Relaxed crystal structures

CrMnSi (P3m1), relaxed in PBEsol:
{"group": "P3m1", "cell": {"a": 3.943, "c": 4.835}, "sites": [["Cr", "1a", 0, 0, 0], ["Cr", "1b", "1/3", "2/3", 0.1734], ["Si", "1c", "2/3", "1/3", 0.3286], ["Mn", "1a", 0, 0, 0.4977], ["Si", "1b", "1/3", "2/3", 0.6784], ["Mn", "1c", "2/3", "1/3", 0.8315]]}

CrCoSi (P3m1), relaxed in PBEsol:
{"group": "P3m1", "cell": {"a": 3.906, "c": 4.896}, "sites": [["Cr", "1a", 0, 0, 0], ["Cr", "1b", "1/3", "2/3", 0.1507], ["Si", "1c", "2/3", "1/3", 0.3036], ["Co", "1a", 0, 0, 0.4934], ["Si", "1b", "1/3", "2/3", 0.6638], ["Co", "1c", "2/3", "1/3", 0.7928]]}

FeRuSi (Pnma), relaxed in PBEsol:
{"group": "Pnma", "cell": {"a": 5.697, "b": 3.711, "c": 6.659}, "sites": [["Ru", "4c", 0.0171, 0.25, 0.1771], ["Fe", "4c", 0.1435, 0.25, 0.5589], ["Si", "4c", 0.2576, 0.25, 0.8808]]}
